Relaxed surfaces of MgAl2Te4 (Amm2)

Miller indices refer to the conventional cell with roughly a = 4.2 Å, b = 8.5 Å, c = 12.7 Å. A slab's termination, or an adsorbate's site, needn't be the most stable one. Unless it was free, the lattice is the bulk crystal's, which may come from another functional.

A (010) slab (8 Al, 4 Mg and 16 Te atoms), relaxed in r2SCAN+rVV10:
28
Lattice="4.1986 0 0 0 12.7301 0 0 0 31.6095" pbc="T T F"
Te 0 7.874 7.254
Al 2.099 9.117 8.211
Te 2.099 4.493 9.289
Te 2.099 11.188 9.589
Mg 0 6.154 9.68
Te 0 1.573 11.247
Al 2.099 3.205 11.586
Al 2.099 9.518 11.582
Te 0 7.928 11.829
Mg 0 0.144 13.585
Te 2.099 4.823 13.595
Te 2.099 11.02 13.791
Al 2.099 3.154 15.51
Te 0 7.943 15.673
Te 0 1.578 15.936
Al 2.099 9.519 16.099
Te 2.099 4.655 17.818
Mg 0 6.509 18.024
Te 2.099 11.188 18.015
Te 0 1.562 19.781
Al 2.099 3.153 20.028
Al 2.099 9.57 20.024
Te 0 7.938 20.363
Mg 0 12.519 21.929
Te 2.099 4.823 22.02
Te 2.099 10.859 22.321
Al 2.099 2.752 23.399
Te 0 1.509 24.356

A (011) slab (4 Al, 2 Mg and 8 Te atoms), relaxed in r2SCAN+rVV10 with the first 7 atoms held:
14
Lattice="4.1986 0 0 0 7.6401 0 0 0 25.7527" pbc="T T F"
Te 2.099 1.031 10.897
Te 0 4.66 11.002
Al 2.099 6.196 11.552
Te 0 2.536 14.201
Te 2.099 6.129 14.282
Mg 0 0.014 15.295
Al 2.099 3.639 15.403
Te 2.099 3.188 7.132
Te 0 7.234 7.202
Al 2.099 0.837 8.249
Mg 0 4.614 8.181
Al 2.099 1.526 17.793
Te 2.099 4.032 17.951
Te 0 7.613 18.157

A (031) slab (8 Al, 4 Mg and 16 Te atoms), relaxed in r2SCAN+rVV10 with the first 13 atoms held:
28
Lattice="4.1986 0 0 0 19.5571 0 0 0 27.075" pbc="T T F"
Te 2.099 5.357 11.443
Al 2.099 16.865 11.623
Te 0 15.235 11.663
Mg 0 7.144 11.839
Te 0 1.976 12.661
Te 2.099 11.812 12.872
Al 2.099 3.437 13.386
Te 2.099 17.786 14.194
Te 0 8.107 14.414
Al 2.099 9.738 14.373
Mg 0 0.017 14.589
Te 0 14.405 15.412
Te 2.099 4.684 15.622
Te 0 16.162 7.152
Al 2.099 17.19 8.317
Te 2.099 12.401 8.519
Mg 0 13.944 9.174
Te 0 9.148 9.9
Te 2.099 18.945 10.103
Al 2.099 10.658 10.524
Al 2.099 15.847 16.047
Al 2.099 2.42 16.602
Te 2.099 10.466 16.962
Mg 0 12.127 17.051
Te 0 0.952 17.28
Te 2.099 17.055 18.343
Al 2.099 14.698 19.185
Te 0 13.289 19.834

A (122) slab (8 Al, 4 Mg and 16 Te atoms), relaxed in r2SCAN+rVV10 with the first 11 atoms held:
28
Lattice="7.6401 0 0 2.9653 10.9586 0 0 0 24.8573" pbc="T T F"
Te 2.98 2.752 10.532
Mg 2.951 7.735 11.123
Te 4.476 9.994 11.696
Te 6.609 4.428 11.801
Al 1.444 4.008 12.302
Al 6.967 9.274 12.555
Te 5.104 0.696 12.983
Te 2.98 5.969 13.23
Mg 10.591 10.953 13.821
Te 1.511 2.253 14.394
Te 6.609 7.645 14.498
Te 2.39 1.501 7.054
Te 7.933 5.226 7.525
Al 7.856 2.678 7.726
Mg 2.892 4.342 8.313
Te 4.323 6.67 8.856
Te 6.535 1.09 9.156
Al 1.451 0.87 9.599
Al 6.696 6.062 9.821
Te 7.972 8.405 10.268
Al 9.202 6.933 15.213
Al 4.007 1.869 15.322
Al 7.823 9.798 15.531
Te 5.062 4.044 15.927
Te 2.696 9.244 15.948
Mg 7.682 3.799 16.226
Te 3.538 0.167 17.19
Te 8.983 5.781 17.428
